Relaxed structures: P-6m2 ZrTe(10-11) on C2/c ZnSiO3(010)

5 cells of ZrTe(10-11) on 2 of ZnSiO3(010), with [11-2-3] along [001]; the film is strained by +2.7% and −2.9% in the plane and −0.2% along its normal. The learned potential PET-MAD placed the film on the substrate, for up to three pairs of terminations. DFT then relaxed up to 6 Å on each side of the interface, with the rest of the substrate held and the rest of the film rigid, and the same atoms of each slab alone.

The interface (96 O, 32 Si, 25 Te, 32 Zn and 25 Zr atoms), relaxed in r2SCAN+rVV10:
210
Lattice="5.2836 0 0 -1.6882 18.1342 0 0 0 44.8" pbc="T T F"
O 0.032 1.185 7.243
O 4.405 7.885 7.239
O 1.829 10.253 7.243
O 0.92 16.952 7.239
Zn 3.961 0.002 7.336
Zn 0.475 9.069 7.336
Si 0.563 1.853 8.605
O 0.655 3.476 8.627
O 3.787 5.59 8.623
Si 3.883 7.212 8.602
Si 2.361 10.921 8.605
O 2.452 12.543 8.627
O 0.301 14.657 8.623
Si 0.397 16.279 8.602
Zn 2.222 4.532 8.787
Zn -1.264 13.599 8.787
O 2.085 1.325 9.043
O 2.366 7.745 9.049
O 3.883 10.392 9.043
O -1.12 16.812 9.049
O 4.735 1.358 9.74
O -0.285 7.707 9.732
O 1.249 10.425 9.74
O 1.513 16.774 9.732
Si 3.213 1.775 10.165
O 3.198 3.403 10.234
Zn -0.42 4.534 10.216
O 1.245 5.663 10.232
Si 1.234 7.292 10.165
Si -0.273 10.842 10.165
O -0.288 12.47 10.234
Zn 1.378 13.601 10.216
O 3.042 14.73 10.232
Si 3.032 16.359 10.165
O 2.867 1.077 11.572
O 1.573 7.989 11.574
O -0.619 10.144 11.572
O 3.371 17.056 11.574
Zn 2.221 4.533 11.674
Zn -1.265 13.6 11.674
Zn 1.321 0 11.777
O 0.663 3.448 11.753
O 3.776 5.62 11.752
Zn 3.119 9.067 11.777
O 2.461 12.515 11.753
O 0.29 14.688 11.752
Zn 3.963 0 12.995
Zn 0.477 9.067 12.995
O 0.345 1.119 13.17
Si 0.351 2.751 13.168
Si 4.089 6.316 13.168
O 4.094 7.948 13.17
O 2.143 10.187 13.17
Si 2.149 11.818 13.168
Si 0.603 15.383 13.168
O 0.608 17.015 13.17
O 4.168 3.244 13.687
O 0.272 5.824 13.687
O 0.682 12.311 13.687
O 2.069 14.891 13.687
O 1.526 3.244 14.197
O 2.913 5.824 14.197
O 3.324 12.311 14.197
O -0.572 14.891 14.197
O 2.987 1.119 14.713
Si 2.993 2.751 14.715
Si 1.447 6.316 14.715
O 1.452 7.948 14.713
O -0.499 10.187 14.713
Si -0.493 11.818 14.715
Si 3.244 15.383 14.715
O 3.25 17.015 14.713
Zn 1.321 0 14.888
Zn 3.119 9.067 14.888
Zn 3.963 0 16.097
O 3.302 3.431 16.146
O 1.138 5.636 16.146
Zn 0.477 9.067 16.097
O -0.184 12.498 16.146
O 2.936 14.704 16.146
O 0.239 1.103 16.292
Zn -0.422 4.534 16.341
O 4.2 7.964 16.292
O 2.037 10.17 16.292
Zn 1.376 13.601 16.341
O 0.715 17.031 16.292
Zn 2.22 4.534 17.55
Zn -1.266 13.601 17.55
Si 0.548 1.783 17.722
O 0.553 3.414 17.725
O 3.886 5.653 17.725
Si 3.892 7.284 17.722
Si 2.346 10.85 17.722
O 2.351 12.481 17.725
O 0.4 14.72 17.725
Si 0.406 16.352 17.722
O 2.015 1.29 18.241
O 2.425 7.777 18.241
O 3.812 10.357 18.241
O -1.061 16.844 18.241
O 4.657 1.29 18.751
O -0.217 7.777 18.751
O 1.17 10.357 18.751
O 1.581 16.844 18.751
Si 3.19 1.783 19.27
O 3.195 3.414 19.267
O 1.244 5.653 19.267
Si 1.25 7.284 19.27
Si -0.296 10.85 19.27
O -0.291 12.481 19.267
O 3.042 14.72 19.267
Si 3.047 16.352 19.27
Zn -0.422 4.534 19.442
Zn 1.376 13.601 19.442
O 2.878 1.129 20.701
Zn 2.216 4.532 20.695
O 1.528 7.965 20.711
O -0.635 10.151 20.676
Zn 4.017 13.597 20.663
O 3.367 17.065 20.669
Zn 1.325 0.019 20.835
Zn 3.093 9.051 20.827
O 2.513 12.439 20.846
O 0.321 14.635 20.818
O 3.836 5.562 20.948
O 0.573 3.614 21.069
Zn 3.981 0.007 22.123
Zn 0.41 9.162 22.077
O 0.632 16.957 22.149
O 0.369 1.195 22.222
O 4.064 7.941 22.235
Si 0.655 15.334 22.231
Si 4.101 6.322 22.343
O 2.169 10.129 22.306
Si 2.22 11.784 22.286
Si 0.365 2.797 22.456
O 0.714 12.215 22.722
O 2.151 14.889 22.709
O 0.247 5.999 23.084
O 4.272 3.15 23.305
O 2.86 5.873 23.302
O 3.416 12.233 23.327
O -0.524 14.886 23.269
O 1.635 3.215 23.396
O 3.348 17.123 23.553
O 2.957 0.887 23.727
O -0.505 10.022 23.689
Si 3.309 15.521 23.686
Zn -0.343 18.065 23.715
Si -0.388 11.643 23.792
Zn 3.131 9.055 23.851
Si 2.944 2.473 24.024
Si 1.524 6.374 24.057
O 1.669 7.948 24.48
O 0.176 12.053 25.235
O 2.974 15.174 25.195
Zn 4.582 4.967 25.378
O 1.243 5.639 25.483
O 2.791 2.538 25.64
Zn 2.308 12.637 25.755
Zr 1.118 7.675 26.878
Zr 2.498 4.312 27.007
Zr 3.474 1.011 27.054
Zr -0.725 11.647 27.118
Zr 3.245 15.014 27.14
Te -0.791 17.794 27.119
Te 3.769 6.915 27.407
Te 2.041 10.354 27.426
Te -0.115 3.249 27.504
Te 0.624 14.157 27.551
Zr 1.155 1.645 29.478
Zr -0.256 5.328 29.504
Zr 3.584 8.939 29.491
Zr 2.105 12.54 29.509
Zr 0.684 16.257 29.488
Te 3.777 0.64 29.924
Te 2.403 4.279 29.945
Te 0.979 7.889 29.918
Te -0.515 11.514 29.994
Te 3.364 15.162 30.031
Zr 3.744 2.733 31.998
Zr 2.349 6.36 31.998
Zr 0.955 9.987 31.998
Zr -0.44 13.613 31.998
Zr 3.45 17.24 31.998
Te 1.114 1.688 32.435
Te -0.281 5.315 32.435
Te 3.609 8.942 32.435
Te 2.214 12.569 32.435
Te 0.82 16.195 32.435
Zr 2.51 0.152 34.566
Zr 1.115 3.779 34.566
Zr -0.279 7.405 34.566
Zr 3.61 11.032 34.566
Zr 2.216 14.659 34.566
Te 3.776 2.732 34.901
Te 2.381 6.359 34.901
Te 0.987 9.986 34.901
Te -0.407 13.613 34.901
Te 3.482 17.239 34.901
Zr 0.08 1.27 36.781
Zr 3.969 4.897 36.781
Zr 2.575 8.524 36.781
Zr 1.18 12.15 36.781
Zr -0.214 15.777 36.781
Te 2.647 0.184 37.57
Te 1.252 3.811 37.57
Te -0.142 7.438 37.57
Te 3.747 11.065 37.57
Te 2.353 14.692 37.57

The strained slab of P-6m2 ZrTe(10-11) alone (25 Te and 25 Zr atoms), relaxed in r2SCAN+rVV10:
50
Lattice="5.2836 0 0 -1.6882 18.1342 0 0 0 24" pbc="T T F"
Te 4.73 3.142 6.793
Te 3.337 6.768 6.792
Te 1.941 10.395 6.794
Te 0.548 14.022 6.792
Te -0.847 17.648 6.793
Zr 3.445 0.56 6.987
Zr 2.05 4.187 6.986
Zr 0.657 7.811 6.987
Zr -0.739 11.442 6.986
Zr 3.152 15.065 6.987
Zr 1.06 1.69 9.038
Zr -0.334 5.317 9.039
Zr 3.554 8.943 9.039
Zr 2.16 12.571 9.038
Zr 0.766 16.197 9.039
Te 3.726 0.643 9.72
Te 2.332 4.27 9.72
Te 0.937 7.897 9.72
Te -0.457 11.523 9.72
Te 3.432 15.15 9.72
Zr 3.758 2.742 11.693
Zr 2.363 6.369 11.693
Zr 0.969 9.996 11.693
Zr -0.425 13.623 11.693
Zr 3.464 17.25 11.693
Te 1.128 1.697 12.13
Te -0.266 5.324 12.13
Te 3.623 8.951 12.13
Te 2.228 12.578 12.13
Te 0.834 16.205 12.13
Zr 2.524 0.161 14.261
Zr 1.13 3.788 14.261
Zr -0.265 7.415 14.261
Zr 3.625 11.042 14.261
Zr 2.23 14.668 14.261
Te 3.79 2.742 14.596
Te 2.396 6.368 14.596
Te 1.001 9.995 14.596
Te -0.393 13.622 14.596
Te 3.496 17.249 14.596
Zr 0.094 1.279 16.476
Zr 3.983 4.906 16.476
Zr 2.589 8.533 16.476
Zr 1.194 12.16 16.476
Zr -0.2 15.787 16.476
Te 2.661 0.194 17.265
Te 1.266 3.821 17.265
Te -0.128 7.448 17.265
Te 3.761 11.074 17.265
Te 2.367 14.701 17.265
